Relaxed crystal structures

LaPt5Si3 (Cmcm), relaxed in r2SCAN:
{"group": "Cmcm", "cell": {"a": 3.943, "b": 12.445, "c": 12.726}, "sites": [["La", "4c", 0, 0.1568, 0.25], ["Pt", "4a", 0, 0, 0], ["Pt", "8f", 0, 0.2088, 0.5812], ["Pt", "8f", 0, 0.452, 0.1454], ["Si", "4c", 0, 0.8847, 0.25], ["Si", "8f", 0, 0.3859, 0.5373]]}

LaPd5Sn3 (Cmcm), relaxed in r2SCAN:
{"group": "Cmcm", "cell": {"a": 4.039, "b": 13.878, "c": 13.452}, "sites": [["La", "4c", 0, 0.1305, 0.25], ["Pd", "4a", 0, 0, 0], ["Pd", "8f", 0, 0.1951, 0.5698], ["Pd", "8f", 0, 0.4589, 0.1474], ["Sn", "4c", 0, 0.876, 0.25], ["Sn", "8f", 0, 0.3777, 0.5398]]}

BaPd5Sn3 (Cmcm), no spin, relaxed in r2SCAN:
{"group": "Cmcm", "cell": {"a": 4.191, "b": 13.764, "c": 13.523}, "sites": [["Ba", "4c", 0, 0.1653, 0.25], ["Pd", "4a", 0, 0, 0], ["Pd", "8f", 0, 0.1923, 0.5702], ["Pd", "8f", 0, 0.4553, 0.1443], ["Sn", "4c", 0, 0.8942, 0.25], ["Sn", "8f", 0, 0.3778, 0.5371]]}

YPt5Si3 (Cmcm), relaxed in r2SCAN:
{"group": "Cmcm", "cell": {"a": 3.848, "b": 12.384, "c": 12.821}, "sites": [["Y", "4c", 0, 0.1548, 0.25], ["Pt", "4a", 0, 0, 0], ["Pt", "8f", 0, 0.208, 0.5857], ["Pt", "8f", 0, 0.459, 0.1472], ["Si", "4c", 0, 0.8867, 0.25], ["Si", "8f", 0, 0.3831, 0.5367]]}

LaPd2Pt3Si3 (Cmcm), no spin, relaxed in r2SCAN:
{"group": "Cmcm", "cell": {"a": 3.932, "b": 12.447, "c": 12.679}, "sites": [["La", "4c", 0, 0.1576, 0.25], ["Pt", "4a", 0, 0, 0], ["Pt", "8f", 0, 0.2076, 0.5799], ["Pd", "8f", 0, 0.4486, 0.1463], ["Si", "4c", 0, 0.8825, 0.25], ["Si", "8f", 0, 0.386, 0.5372]]}

La4Pd8Pt12Si12H (Pm), no spin, relaxed in r2SCAN:
{"group": "Pm", "cell": {"a": 6.541, "b": 12.717, "c": 7.859, "beta": 72.53}, "sites": [["La", "1a", 0.3152, 0, 0.9212], ["La", "1a", 0.3049, 0, 0.4156], ["La", "1b", 0.6774, 0.5, 0.0778], ["La", "1b", 0.6753, 0.5, 0.5785], ["Pt", "2c", -0.0083, 0.2499, -0.0013], ["Pt", "2c", -0.0055, 0.2494, 0.4983], ["Pt", "2c", 0.4068, 0.3306, 0.8951], ["Pt", "2c", 0.4086, 0.3304, 0.3944], ["Pt", "2c", 0.5759, 0.1696, 0.1009], ["Pt", "2c", 0.5775, 0.1705, 0.6046], ["Pd", "2c", 0.8908, 0.1037, 0.7741], ["Pd", "2c", 0.8906, 0.1035, 0.2737], ["Pd", "2c", 0.0932, 0.3966, 0.2237], ["Pd", "2c", 0.0908, 0.3971, 0.7243], ["Si", "1a", 0.7418, 0, 0.5538], ["Si", "1a", 0.7463, 0, 0.0672], ["Si", "1b", 0.2264, 0.5, 0.4403], ["Si", "1b", 0.2263, 0.5, 0.9406], ["Si", "2c", 0.7631, 0.2873, 0.8057], ["Si", "2c", 0.7648, 0.2874, 0.306], ["Si", "2c", 0.2202, 0.2141, 0.1913], ["Si", "2c", 0.2238, 0.2176, 0.6909], ["H", "1a", 0.0771, 0, 0.7292]]}

La4Pd20Sn12H (Pm), no spin, relaxed in r2SCAN:
{"group": "Pm", "cell": {"a": 7.223, "b": 13.527, "c": 8.038, "beta": 74.17}, "sites": [["La", "1a", 0.261, 0, 0.9348], ["La", "1a", 0.2267, 0, 0.4341], ["La", "1b", 0.7018, 0.5, 0.0709], ["La", "1b", 0.696, 0.5, 0.569], ["Pd", "2c", -0.0371, 0.2495, 0.0055], ["Pd", "2c", -0.037, 0.2502, 0.5043], ["Pd", "2c", 0.3529, 0.3213, 0.9089], ["Pd", "2c", 0.3527, 0.3219, 0.4101], ["Pd", "2c", 0.5727, 0.1781, 0.0947], ["Pd", "2c", 0.5716, 0.1796, 0.606], ["Pd", "2c", 0.8761, 0.1035, 0.7753], ["Pd", "2c", 0.8879, 0.1021, 0.2747], ["Pd", "2c", 0.0372, 0.3979, 0.2361], ["Pd", "2c", 0.0434, 0.3981, 0.7358], ["Sn", "1a", 0.7046, 0, 0.5607], ["Sn", "1a", 0.7135, 0, 0.0747], ["Sn", "1b", 0.2068, 0.5, 0.4439], ["Sn", "1b", 0.2098, 0.5, 0.9453], ["Sn", "2c", 0.7185, 0.2917, 0.8152], ["Sn", "2c", 0.715, 0.2868, 0.315], ["Sn", "2c", 0.2096, 0.2121, 0.1945], ["Sn", "2c", 0.2071, 0.2119, 0.6949], ["H", "1a", 0.0308, 0, 0.7455]]}

LaPd5Si3 (Cmcm), relaxed in r2SCAN:
{"group": "Cmcm", "cell": {"a": 3.943, "b": 12.438, "c": 12.582}, "sites": [["La", "4c", 0, 0.1531, 0.25], ["Pd", "4a", 0, 0, 0], ["Pd", "8f", 0, 0.2058, 0.5738], ["Pd", "8f", 0, 0.4457, 0.145], ["Si", "4c", 0, 0.8817, 0.25], ["Si", "8f", 0, 0.3868, 0.5383]]}

LaPt5Sn3 (Cmcm), relaxed in r2SCAN:
{"group": "Cmcm", "cell": {"a": 3.998, "b": 13.829, "c": 13.713}, "sites": [["La", "4c", 0, 0.1747, 0.25], ["Pt", "4a", 0, 0, 0], ["Pt", "8f", 0, 0.1988, 0.6042], ["Pt", "8f", 0, 0.5008, 0.149], ["Sn", "4c", 0, 0.9219, 0.25], ["Sn", "8f", 0, 0.3638, 0.5114]]}

LaPt5Ge3 (Cmcm), relaxed in r2SCAN:
{"group": "Cmcm", "cell": {"a": 3.925, "b": 12.865, "c": 13.112}, "sites": [["La", "4c", 0, 0.1565, 0.25], ["Pt", "4a", 0, 0, 0], ["Pt", "8f", 0, 0.2027, 0.5848], ["Pt", "8f", 0, 0.4648, 0.1479], ["Ge", "4c", 0, 0.8896, 0.25], ["Ge", "8f", 0, 0.3784, 0.5336]]}

LaPt5Ge3 (Cmcm), relaxed in PBEsol:
{"group": "Cmcm", "cell": {"a": 3.892, "b": 12.854, "c": 13.022}, "sites": [["La", "4c", 0, 0.1511, 0.25], ["Pt", "4a", 0, 0, 0], ["Pt", "8f", 0, 0.2018, 0.5823], ["Pt", "8f", 0, 0.4633, 0.1478], ["Ge", "4c", 0, 0.8865, 0.25], ["Ge", "8f", 0, 0.3785, 0.5352]]}

LaPt5Ge3 (Cmc21), relaxed in PBEsol:
{"group": "Cmc2_1", "cell": {"a": 3.951, "b": 12.846, "c": 12.836}, "sites": [["La", "4a", 0, 0.1622, 0], ["Pt", "4a", 0, 0.0328, 0.238], ["Pt", "4a", 0, 0.1751, 0.6822], ["Pt", "4a", 0, 0.229, 0.3441], ["Pt", "4a", 0, 0.4304, 0.8891], ["Pt", "4a", 0, 0.4834, 0.0936], ["Ge", "4a", 0, 0.1083, 0.5029], ["Ge", "4a", 0, 0.3551, 0.707], ["Ge", "4a", 0, 0.4056, 0.2867]]}

LaPd5Ge3 (Cmcm), relaxed in r2SCAN:
{"group": "Cmcm", "cell": {"a": 3.967, "b": 12.897, "c": 12.742}, "sites": [["La", "4c", 0, 0.1496, 0.25], ["Pd", "4a", 0, 0, 0], ["Pd", "8f", 0, 0.202, 0.5721], ["Pd", "8f", 0, 0.4476, 0.1447], ["Ge", "4c", 0, 0.8813, 0.25], ["Ge", "8f", 0, 0.3833, 0.5422]]}
